Relaxed structures: R-3m RbNdSe2(0001) on Fm-3m GeTe(111)

2 cells of RbNdSe2(0001) on 2 of GeTe(111), with [11-20] along [10-1]; the film is strained by −3.2% and −3.2% in the plane and +2.7% along its normal. The learned potential PET-MAD placed the film on the substrate, for up to three pairs of terminations. DFT then relaxed up to 6 Å on each side of the interface, with the rest of the substrate held and the rest of the film rigid, and the same atoms of each slab alone.

The interface (14 Ge, 6 Nd, 6 Rb, 12 Se and 14 Te atoms), relaxed in r2SCAN+rVV10:
52
Lattice="4.2036 0 0 0 7.2808 0 0 0 64" pbc="T T F"
Ge 2.116 6.057 7.651
Te 2.106 1.146 9.041
Te 0.015 4.823 9.022
Ge 0.008 0.042 10.575
Ge 2.106 3.708 11.093
Te 0.004 2.41 12.558
Te 2.103 6.015 12.644
Ge 2.102 1.214 14.325
Ge 0 4.854 14.325
Te 0 0 16.041
Te 2.102 3.64 16.041
Ge 0 2.427 17.758
Ge 2.102 6.067 17.758
Te 2.102 1.214 19.474
Te 0 4.854 19.474
Ge 0 0 21.19
Ge 2.102 3.64 21.19
Te 0 2.427 22.906
Te 2.102 6.067 22.906
Ge 2.102 1.214 24.622
Ge 0 4.854 24.622
Te 2.104 3.679 26.324
Te 0.002 0.011 26.387
Ge 2.1 6.031 27.907
Ge 0.003 2.435 28.238
Te 2.107 1.311 29.788
Te 0.005 4.791 29.906
Ge 2.103 3.596 31.452
Rb 0.016 0.034 32.352
Se 0.024 2.579 34.342
Se 2.122 6.104 34.467
Nd 2.125 1.322 36.041
Nd 0.022 4.93 36.114
Se 0.023 0.116 37.732
Se 2.124 3.706 37.775
Rb 0.024 2.515 40.132
Rb 2.126 6.155 40.132
Se 2.124 1.301 42.519
Se 0.022 4.942 42.519
Nd 0.024 0.088 44.202
Nd 2.125 3.729 44.202
Se 0.025 2.515 45.885
Se 2.127 6.156 45.885
Rb 2.126 1.302 48.271
Rb 0.024 4.942 48.271
Se 0.022 0.088 50.659
Se 2.124 3.728 50.659
Nd 0.021 2.529 52.384
Nd 2.124 6.141 52.379
Se 2.125 1.315 54.104
Se 0.026 4.929 54.089
Rb 0.026 0.07 56.187

The strained slab of R-3m RbNdSe2(0001) alone (6 Nd, 6 Rb and 12 Se atoms), relaxed in r2SCAN+rVV10:
24
Lattice="4.2036 0 0 0 7.2808 0 0 0 38.4" pbc="T T F"
Rb 0.038 0.095 7.34
Se 0.038 2.521 9.388
Se 2.14 6.132 9.379
Nd 2.14 1.31 11.061
Nd 0.038 4.914 11.054
Se 0.038 0.069 12.724
Se 2.14 3.728 12.731
Rb 0.04 2.504 15.116
Rb 2.141 6.145 15.116
Se 2.14 1.29 17.504
Se 0.038 4.931 17.504
Nd 0.039 0.077 19.186
Nd 2.141 3.718 19.186
Se 0.041 2.505 20.869
Se 2.142 6.145 20.869
Rb 2.141 1.291 23.256
Rb 0.04 4.931 23.256
Se 0.038 0.077 25.643
Se 2.14 3.717 25.643
Nd 0.037 2.518 27.368
Nd 2.14 6.13 27.363
Se 2.141 1.305 29.088
Se 0.042 4.918 29.073
Rb 0.041 0.059 31.171
